Relaxed structures: F-43m BAs(110) on P-4m2 AlGaAs2(100) [zincblende (110)]

3 cells of BAs(110) on 2 of AlGaAs2(100), with [1-1-2] along [001]; the film is strained by −3.1% and −3.5% in the plane and +1.2% along its normal. The learned potential PET-MAD placed the film on the substrate, for up to three pairs of terminations. DFT then relaxed up to 6 Å on each side of the interface, with the rest of the substrate held and the rest of the film rigid, and the same atoms of each slab alone.

The interface (12 Al, 66 As, 42 B and 12 Ga atoms), relaxed in r2SCAN+rVV10:
132
Lattice="0 5.6719 0 -7.9918 0 0 0 0 60.48" pbc="T T F"
As -4.005 1.241 7.031
As -0.009 1.241 7.031
Al -6.002 2.427 7.688
Al -2.006 2.427 7.688
Ga -3.996 0.022 9.178
Ga 0 0.022 9.178
As -5.995 4.26 9.27
As -1.999 4.26 9.27
As -3.999 1.405 11.245
As -0.003 1.405 11.245
Al -5.996 2.828 11.27
Al -2 2.828 11.27
Ga -3.996 0 13.255
Ga 0 0 13.255
As -5.994 4.251 13.255
As -1.998 4.251 13.255
As -3.996 1.421 15.253
As 0 1.421 15.253
Al -5.994 2.836 15.253
Al -1.998 2.836 15.253
Ga -3.996 0 17.251
Ga 0 0 17.251
As -5.994 4.251 17.251
As -1.998 4.251 17.251
As -3.996 1.421 19.249
As 0 1.421 19.249
Al -5.994 2.836 19.249
Al -1.998 2.836 19.249
Ga -3.996 0 21.247
Ga 0 0 21.247
As -5.994 4.251 21.247
As -1.998 4.251 21.247
As -3.996 1.421 23.245
As 0 1.421 23.245
Al -5.994 2.836 23.245
Al -1.998 2.836 23.245
Ga -4.01 0 25.199
As -5.955 4.23 25.235
Ga -7.955 5.632 25.243
As -2.01 4.266 25.278
As -7.966 1.504 27.147
As -4.025 1.335 27.223
Al -2.031 2.693 27.165
Al -6.005 2.893 27.286
Ga -3.858 5.276 28.995
As -6.156 4.622 29.054
Ga -7.66 0.877 29.476
As -2.467 3.277 29.505
As -5.846 2.108 30.932
B -6.574 3.955 30.939
B -1.04 0.385 31.022
As -3.067 0.476 31.047
B -3.75 2.346 30.993
As -0.634 4.086 31.102
B -6.44 1.271 32.727
As -5.863 5.015 32.659
B -3.819 5.123 32.703
As -0.466 1.277 32.759
As -3.199 3.211 32.761
B -1.197 3.16 32.798
As -3.183 0.348 34.437
B -1.16 0.345 34.442
As -5.833 2.206 34.441
B -6.48 4.116 34.416
B -3.837 2.252 34.452
As -0.504 4.115 34.457
B -6.488 1.294 36.148
As -0.51 1.275 36.147
As -3.174 3.166 36.147
B -1.16 3.185 36.148
As -5.838 5.057 36.147
B -3.824 5.076 36.148
As -3.174 0.33 37.857
B -1.16 0.349 37.858
As -5.838 2.221 37.857
B -3.824 2.24 37.858
B -6.488 4.13 37.858
As -0.51 4.111 37.857
B -6.488 1.294 39.568
As -0.51 1.275 39.568
As -3.174 3.166 39.568
B -1.16 3.185 39.568
As -5.838 5.057 39.568
B -3.824 5.076 39.568
As -3.174 0.33 41.278
B -1.16 0.349 41.279
As -5.838 2.221 41.278
B -3.824 2.24 41.279
B -6.488 4.13 41.279
As -0.51 4.111 41.278
B -6.488 1.294 42.989
As -0.51 1.275 42.988
As -3.174 3.166 42.988
B -1.16 3.185 42.989
As -5.838 5.057 42.988
B -3.824 5.076 42.989
As -3.174 0.33 44.699
B -1.16 0.349 44.699
As -5.838 2.221 44.699
B -3.824 2.24 44.699
B -6.488 4.13 44.699
As -0.51 4.111 44.699
B -6.488 1.294 46.409
As -0.51 1.275 46.409
As -3.174 3.166 46.409
B -1.16 3.185 46.409
As -5.838 5.057 46.409
B -3.824 5.076 46.409
As -3.174 0.33 48.119
B -1.16 0.349 48.12
As -5.838 2.221 48.119
B -3.824 2.24 48.12
B -6.488 4.13 48.12
As -0.51 4.111 48.119
B -6.488 1.292 49.808
As -0.511 1.272 49.836
As -3.175 3.163 49.836
B -1.16 3.183 49.808
As -5.839 5.053 49.836
B -3.824 5.073 49.808
As -3.174 0.332 51.532
As -5.838 2.222 51.532
As -0.51 4.113 51.532
B -1.163 0.345 51.568
B -3.827 2.235 51.568
B -6.491 4.126 51.568
B -6.668 1.052 52.897
B -1.34 2.942 52.897
B -4.004 4.833 52.897
As -0.587 1.179 53.467
As -3.251 3.069 53.467
As -5.915 4.96 53.467

The strained slab of F-43m BAs(110) alone (42 As and 42 B atoms), relaxed in r2SCAN+rVV10:
84
Lattice="0 5.6719 0 -7.9918 0 0 0 0 35.84" pbc="T T F"
As -3.256 0.215 6.573
As -5.92 2.106 6.573
As -0.592 3.997 6.573
B -1.343 0.09 7.146
B -4.007 1.981 7.146
B -6.671 3.871 7.146
B -6.487 1.287 8.491
As -0.507 1.272 8.516
As -3.171 3.163 8.516
B -1.159 3.178 8.491
As -5.835 5.053 8.516
B -3.823 5.068 8.491
As -3.173 0.323 10.211
B -1.16 0.341 10.242
As -5.837 2.213 10.211
B -3.824 2.231 10.242
B -6.488 4.122 10.242
As -0.509 4.104 10.211
B -6.484 1.292 11.934
As -0.505 1.273 11.933
As -3.169 3.164 11.933
B -1.156 3.183 11.934
As -5.833 5.055 11.933
B -3.82 5.074 11.934
As -3.169 0.328 13.644
B -1.156 0.347 13.644
As -5.833 2.219 13.644
B -3.82 2.238 13.644
B -6.484 4.128 13.644
As -0.505 4.109 13.644
B -6.484 1.292 15.355
As -0.505 1.273 15.354
As -3.169 3.164 15.354
B -1.156 3.183 15.355
As -5.833 5.055 15.354
B -3.82 5.074 15.355
As -3.169 0.328 17.064
B -1.156 0.347 17.065
As -5.833 2.219 17.064
B -3.82 2.238 17.065
B -6.484 4.128 17.065
As -0.505 4.109 17.064
B -6.484 1.292 18.775
As -0.505 1.273 18.775
As -3.169 3.164 18.775
B -1.156 3.183 18.775
As -5.833 5.055 18.775
B -3.82 5.074 18.775
As -3.169 0.328 20.485
B -1.156 0.347 20.486
As -5.833 2.219 20.485
B -3.82 2.238 20.486
B -6.484 4.128 20.486
As -0.505 4.109 20.485
B -6.484 1.292 22.196
As -0.505 1.273 22.195
As -3.169 3.164 22.195
B -1.156 3.183 22.196
As -5.833 5.055 22.195
B -3.82 5.074 22.196
As -3.169 0.328 23.906
B -1.156 0.347 23.906
As -5.833 2.219 23.906
B -3.82 2.238 23.906
B -6.484 4.128 23.906
As -0.505 4.109 23.906
B -6.483 1.29 25.594
As -0.507 1.27 25.622
As -3.171 3.161 25.622
B -1.155 3.181 25.594
As -5.835 5.051 25.622
B -3.82 5.071 25.594
As -3.17 0.33 27.318
As -5.833 2.22 27.318
As -0.506 4.111 27.318
B -1.158 0.343 27.354
B -3.822 2.233 27.354
B -6.486 4.124 27.354
B -6.663 1.05 28.683
B -1.335 2.94 28.683
B -3.999 4.831 28.683
As -0.582 1.177 29.253
As -3.246 3.067 29.253
As -5.91 4.958 29.253

The interface (12 Al, 66 As, 42 B and 12 Ga atoms), relaxed in r2SCAN+rVV10:
132
Lattice="0 5.6719 0 -7.9918 0 0 0 0 60.48" pbc="T T F"
As -5.997 4.082 6.933
As -2.001 4.082 6.933
Ga -3.999 5.254 7.625
Ga -0.003 5.254 7.625
Al -5.994 2.846 9.065
Al -1.998 2.846 9.065
As -3.998 1.431 9.183
As -0.002 1.431 9.183
As -5.991 4.216 11.137
As -1.995 4.216 11.137
Ga -7.988 5.653 11.181
Ga -3.992 5.653 11.181
As -3.996 1.421 13.159
As 0 1.421 13.159
Al -5.994 2.836 13.159
Al -1.998 2.836 13.159
Ga -3.996 0 15.157
Ga 0 0 15.157
As -5.994 4.251 15.157
As -1.998 4.251 15.157
As -3.996 1.421 17.155
As 0 1.421 17.155
Al -5.994 2.836 17.155
Al -1.998 2.836 17.155
Ga -3.996 0 19.153
Ga 0 0 19.153
As -5.994 4.251 19.153
As -1.998 4.251 19.153
As -3.996 1.421 21.151
As 0 1.421 21.151
Al -5.994 2.836 21.151
Al -1.998 2.836 21.151
Ga -3.996 0 23.149
Ga 0 0 23.149
As -5.994 4.251 23.149
As -1.998 4.251 23.149
As -4.026 1.455 25.126
Al -1.961 2.779 25.122
As -7.963 1.383 25.168
Al -6.034 2.868 25.161
As -1.961 4.267 27.04
Ga -3.981 5.519 26.962
As -6.037 4.247 27.196
Ga -0.062 0.081 27.27
As -3.751 1.327 28.833
Al -5.887 2.527 28.957
As -0.178 1.77 29.105
Al -2.12 3.329 29.257
B -0.687 1.102 31.015
As -0.102 4.847 30.972
As -2.735 1.242 31.148
As -5.223 3.244 31.137
B -3.186 3.233 31.135
B -6.182 4.91 31.48
B -3.343 0.292 32.849
As -0.022 2.14 32.75
B -5.992 2.247 32.824
B -0.62 4.062 32.846
As -5.345 0.353 32.878
As -2.627 4.088 32.859
B -0.642 1.248 34.515
As -2.658 1.253 34.537
As -5.331 3.154 34.54
B -3.311 3.158 34.547
As -7.985 5.01 34.54
B -5.988 5.054 34.58
As -5.323 0.302 36.25
As -7.987 2.193 36.25
As -2.659 4.084 36.25
B -3.31 0.321 36.25
B -5.974 2.212 36.25
B -0.646 4.103 36.25
As -2.659 1.248 37.96
B -0.646 1.267 37.961
As -5.323 3.138 37.96
B -3.31 3.157 37.961
As -7.987 5.029 37.96
B -5.974 5.048 37.961
As -5.323 0.302 39.67
B -3.31 0.321 39.671
As -7.987 2.193 39.67
B -5.974 2.212 39.671
As -2.659 4.084 39.67
B -0.646 4.103 39.671
As -2.659 1.248 41.381
B -0.646 1.267 41.381
As -5.323 3.138 41.381
B -3.31 3.157 41.381
As -7.987 5.029 41.381
B -5.974 5.048 41.381
As -5.323 0.302 43.091
B -3.31 0.321 43.092
As -7.987 2.193 43.091
B -5.974 2.212 43.092
As -2.659 4.084 43.091
B -0.646 4.103 43.092
As -2.659 1.248 44.801
B -0.646 1.267 44.802
As -5.323 3.138 44.801
B -3.31 3.157 44.802
As -7.987 5.029 44.801
B -5.974 5.048 44.802
As -5.323 0.302 46.512
B -3.31 0.321 46.512
As -7.987 2.193 46.512
B -5.974 2.212 46.512
As -2.659 4.084 46.512
B -0.646 4.103 46.512
As -2.659 1.248 48.222
B -0.646 1.267 48.223
As -5.323 3.138 48.222
B -3.31 3.157 48.223
As -7.987 5.029 48.222
B -5.974 5.048 48.223
As -5.325 0.299 49.938
B -3.31 0.319 49.911
As -7.989 2.19 49.938
B -5.973 2.21 49.911
As -2.661 4.08 49.938
B -0.646 4.1 49.911
As -2.66 1.249 51.635
As -5.324 3.14 51.635
As -7.988 5.031 51.635
B -0.648 1.262 51.671
B -3.312 3.153 51.671
B -5.976 5.044 51.671
B -3.489 0.079 53
B -6.153 1.969 53
B -0.825 3.86 53
As -5.4 0.206 53.57
As -0.072 2.096 53.57
As -2.736 3.987 53.57
